Relaxed structures: P42/mnm MgF2(100) on R-3m BaGeF6(01-12)

5 cells of MgF2(100) on 2 of BaGeF6(01-12), with [010] along [01-1-1]; the film is strained by +4.9% and −3.9% in the plane and −1.1% along its normal. The learned potential PET-MAD placed the film on the substrate, for up to three pairs of terminations. DFT then relaxed up to 6 Å on each side of the interface, with the rest of the substrate held and the rest of the film rigid, and the same atoms of each slab alone.

The interface (12 Ba, 152 F, 12 Ge and 40 Mg atoms), relaxed in r2SCAN+rVV10:
216
Lattice="4.8121 0 0 0 14.5416 0 0 0 51.2" pbc="T T F"
F 2.987 7.266 6.804
F 2.987 14.536 6.804
F 0.084 1.364 7.85
F 0.084 8.635 7.85
F 0.079 5.893 7.851
F 0.079 13.164 7.851
Ge 3.819 7.266 8.329
Ge 3.819 14.537 8.329
Ba 1.457 3.631 8.568
Ba 1.457 10.902 8.568
F 2.65 1.253 9.036
F 2.65 6.013 9.044
F 2.65 8.524 9.036
F 2.65 13.284 9.044
F 3.799 3.633 9.879
F 3.799 10.904 9.879
F 4.565 7.268 10.001
F 4.565 14.539 10.001
F 0.846 2.394 10.966
F 0.845 4.873 10.963
F 0.846 9.665 10.966
F 0.845 12.144 10.963
Ba 2.1 0 11.469
Ba 2.1 7.271 11.469
Ge 4.5 3.634 11.564
Ge 4.5 10.905 11.564
F 3.338 2.392 12.118
F 3.338 4.878 12.116
F 3.338 9.662 12.118
F 3.338 12.149 12.116
F 4.441 0 12.983
F 4.441 7.271 12.983
F 0.419 3.635 13.202
F 0.419 10.906 13.202
F 1.523 1.254 14.044
F 1.523 6.017 14.044
F 1.523 8.525 14.044
F 1.523 13.288 14.044
Ge 0.364 0 14.632
Ba 2.77 3.635 14.632
Ge 0.364 7.271 14.632
Ba 2.77 10.906 14.632
F 4.017 1.254 15.219
F 4.017 6.017 15.219
F 4.017 8.525 15.219
F 4.017 13.288 15.219
F 0.309 3.635 16.061
F 0.309 10.906 16.061
F 1.099 0 16.281
F 1.099 7.271 16.281
F 2.204 2.381 17.123
F 2.204 4.889 17.123
F 2.204 9.652 17.123
F 2.204 12.16 17.123
Ba 3.451 0 17.71
Ge 1.045 3.635 17.71
Ba 3.451 7.271 17.71
Ge 1.045 10.906 17.71
F 4.698 2.381 18.297
F 4.698 4.889 18.297
F 4.698 9.652 18.297
F 4.698 12.16 18.297
F 0.99 0 19.14
F 0.99 7.271 19.14
F 1.78 3.635 19.359
F 1.78 10.906 19.359
F 2.87 1.248 20.236
F 2.876 6.024 20.22
F 2.875 8.523 20.217
F 2.868 13.296 20.238
Ge 1.707 0.003 20.795
Ba 4.155 3.629 20.844
Ge 1.717 7.274 20.773
Ba 4.153 10.919 20.845
F 0.551 1.255 21.379
F 0.543 6.041 21.357
F 0.544 8.509 21.354
F 0.551 13.294 21.382
F 1.782 3.844 22.183
F 1.778 10.709 22.187
F 2.439 7.276 22.44
F 2.396 0.006 22.471
F 3.34 2.274 23.345
F 3.342 12.279 23.343
F 3.774 4.702 23.467
F 3.771 9.851 23.47
Ba 4.757 7.277 23.749
Ba 4.762 0.009 23.859
Ge 2.332 3.673 23.911
Ge 2.332 10.884 23.914
F 0.982 2.569 24.208
F 0.986 11.993 24.212
F 1.541 5.208 24.374
F 1.538 9.352 24.382
F 2.848 3.399 25.624
F 2.852 11.163 25.625
F 4.565 1.322 26.297
F 4.323 7.293 26.317
F 4.556 13.26 26.294
F 0.156 4.522 26.619
F 0.166 10.068 26.628
Mg 4.021 2.97 27.165
Mg 4.019 11.614 27.168
Mg 4.021 5.826 27.543
Mg 4.022 8.762 27.541
Mg 3.994 0.022 27.566
F 2.947 1.517 28.226
F 2.95 4.375 28.246
F 2.95 10.21 28.247
F 2.946 13.07 28.227
F 2.98 7.294 28.376
F 0.57 2.888 28.728
F 0.569 11.702 28.73
F 0.65 0.023 28.779
F 0.622 5.906 28.85
F 0.621 8.681 28.852
Mg 1.544 4.359 29.631
Mg 1.543 10.229 29.63
Mg 1.575 1.498 29.673
Mg 1.575 13.091 29.675
Mg 1.601 7.294 29.796
F 2.544 0.024 30.568
F 2.504 2.937 30.603
F 2.527 5.798 30.62
F 2.526 8.79 30.62
F 2.504 11.651 30.603
F 0.11 1.474 31.044
F 0.105 4.382 31.035
F 0.104 10.208 31.035
F 0.11 13.115 31.045
F 0.111 7.294 31.088
Mg 3.979 0.024 31.973
Mg 3.979 2.932 31.973
Mg 3.979 5.841 31.973
Mg 3.979 8.749 31.973
Mg 3.979 11.657 31.973
F 3.036 1.475 32.89
F 3.036 4.383 32.89
F 3.036 7.292 32.89
F 3.036 10.2 32.89
F 3.036 13.108 32.89
F 0.633 0.024 33.322
F 0.633 2.933 33.322
F 0.633 5.841 33.322
F 0.633 8.749 33.322
F 0.633 11.658 33.322
Mg 1.573 1.481 34.241
Mg 1.573 4.389 34.241
Mg 1.573 7.297 34.241
Mg 1.573 10.206 34.241
Mg 1.573 13.114 34.241
F 2.515 0.028 35.16
F 2.515 2.936 35.16
F 2.515 5.844 35.16
F 2.515 8.753 35.16
F 2.515 11.661 35.16
F 0.106 1.48 35.588
F 0.106 4.388 35.588
F 0.106 7.296 35.588
F 0.106 10.205 35.588
F 0.106 13.113 35.588
Mg 3.979 0.024 36.51
Mg 3.979 2.932 36.51
Mg 3.979 5.841 36.51
Mg 3.979 8.749 36.51
Mg 3.979 11.657 36.51
F 3.036 1.475 37.426
F 3.036 4.383 37.426
F 3.036 7.292 37.426
F 3.036 10.2 37.426
F 3.036 13.108 37.426
F 0.633 0.024 37.859
F 0.633 2.933 37.859
F 0.633 5.841 37.859
F 0.633 8.749 37.859
F 0.633 11.658 37.859
Mg 1.573 1.481 38.777
Mg 1.573 4.389 38.777
Mg 1.573 7.297 38.777
Mg 1.573 10.206 38.777
Mg 1.573 13.114 38.777
F 2.508 0.025 39.709
F 2.508 2.933 39.709
F 2.508 5.841 39.709
F 2.508 8.75 39.709
F 2.508 11.658 39.709
F 0.11 1.479 40.139
F 0.11 4.387 40.139
F 0.11 7.295 40.139
F 0.11 10.204 40.139
F 0.11 13.112 40.139
Mg 3.979 0.025 41.059
Mg 3.979 2.933 41.059
Mg 3.979 5.841 41.059
Mg 3.979 8.75 41.059
Mg 3.979 11.658 41.059
F 3.024 1.478 41.978
F 3.024 4.387 41.978
F 3.024 7.295 41.978
F 3.024 10.204 41.978
F 3.024 13.112 41.978
F 0.543 0.025 42.486
F 0.543 2.934 42.486
F 0.543 5.842 42.486
F 0.543 8.75 42.486
F 0.543 11.659 42.486
Mg 1.629 1.479 43.35
Mg 1.629 4.387 43.35
Mg 1.629 7.296 43.35
Mg 1.629 10.204 43.35
Mg 1.629 13.112 43.35
F 2.196 0.024 44.389
F 2.196 2.932 44.389
F 2.196 5.841 44.389
F 2.196 8.749 44.389
F 2.196 11.657 44.389

The strained slab of P42/mnm MgF2(100) alone (80 F and 40 Mg atoms), relaxed in r2SCAN+rVV10:
120
Lattice="4.8121 0 0 0 14.5416 0 0 0 32" pbc="T T F"
F 4.613 1.481 7.009
F 4.612 4.389 7.009
F 4.612 7.298 7.009
F 4.613 10.206 7.01
F 4.611 13.114 7.008
Mg 4.03 0.027 8.026
Mg 4.031 2.935 8.026
Mg 4.031 5.843 8.026
Mg 4.031 8.752 8.026
Mg 4.03 11.66 8.026
F 2.943 1.481 8.89
F 2.943 4.389 8.891
F 2.943 7.297 8.89
F 2.942 10.206 8.89
F 2.943 13.114 8.89
F 0.608 0.026 9.408
F 0.608 2.935 9.408
F 0.608 5.843 9.408
F 0.608 8.752 9.408
F 0.608 11.66 9.408
Mg 1.568 1.481 10.312
Mg 1.568 4.389 10.313
Mg 1.568 7.297 10.313
Mg 1.568 10.206 10.313
Mg 1.568 13.114 10.313
F 2.513 0.026 11.238
F 2.513 2.935 11.238
F 2.513 5.843 11.238
F 2.513 8.751 11.238
F 2.513 11.66 11.238
F 0.103 1.481 11.674
F 0.103 4.389 11.674
F 0.103 7.298 11.674
F 0.103 10.206 11.674
F 0.103 13.114 11.674
Mg 3.978 0.027 12.602
Mg 3.978 2.935 12.602
Mg 3.978 5.844 12.602
Mg 3.978 8.752 12.602
Mg 3.978 11.66 12.602
F 3.035 1.478 13.518
F 3.035 4.386 13.518
F 3.035 7.295 13.518
F 3.035 10.203 13.518
F 3.035 13.111 13.518
F 0.631 0.027 13.951
F 0.631 2.936 13.951
F 0.631 5.844 13.951
F 0.631 8.752 13.951
F 0.631 11.661 13.951
Mg 1.572 1.484 14.87
Mg 1.572 4.392 14.87
Mg 1.572 7.3 14.87
Mg 1.572 10.209 14.87
Mg 1.572 13.117 14.87
F 2.513 0.031 15.789
F 2.513 2.939 15.789
F 2.513 5.848 15.789
F 2.513 8.756 15.789
F 2.513 11.664 15.789
F 0.104 1.483 16.217
F 0.104 4.391 16.217
F 0.104 7.299 16.217
F 0.104 10.208 16.217
F 0.104 13.116 16.217
Mg 3.978 0.027 17.138
Mg 3.978 2.935 17.138
Mg 3.978 5.844 17.138
Mg 3.978 8.752 17.138
Mg 3.978 11.66 17.138
F 3.035 1.478 18.055
F 3.035 4.386 18.055
F 3.035 7.295 18.055
F 3.035 10.203 18.055
F 3.035 13.111 18.055
F 0.631 0.027 18.488
F 0.631 2.936 18.488
F 0.631 5.844 18.488
F 0.631 8.752 18.488
F 0.631 11.661 18.488
Mg 1.572 1.484 19.406
Mg 1.572 4.392 19.406
Mg 1.572 7.3 19.406
Mg 1.572 10.209 19.406
Mg 1.572 13.117 19.406
F 2.507 0.028 20.338
F 2.507 2.936 20.338
F 2.507 5.844 20.338
F 2.507 8.753 20.338
F 2.507 11.661 20.338
F 0.108 1.482 20.767
F 0.108 4.39 20.767
F 0.108 7.298 20.767
F 0.108 10.207 20.767
F 0.108 13.115 20.767
Mg 3.977 0.028 21.688
Mg 3.977 2.936 21.688
Mg 3.977 5.844 21.688
Mg 3.977 8.753 21.688
Mg 3.977 11.661 21.688
F 3.023 1.482 22.607
F 3.023 4.39 22.607
F 3.023 7.298 22.607
F 3.023 10.207 22.607
F 3.023 13.115 22.607
F 0.541 0.028 23.114
F 0.541 2.937 23.114
F 0.541 5.845 23.114
F 0.541 8.753 23.114
F 0.541 11.662 23.114
Mg 1.627 1.482 23.979
Mg 1.627 4.39 23.979
Mg 1.627 7.299 23.979
Mg 1.627 10.207 23.979
Mg 1.627 13.115 23.979
F 2.195 0.027 25.017
F 2.195 2.935 25.017
F 2.195 5.844 25.017
F 2.195 8.752 25.017
F 2.195 11.66 25.017
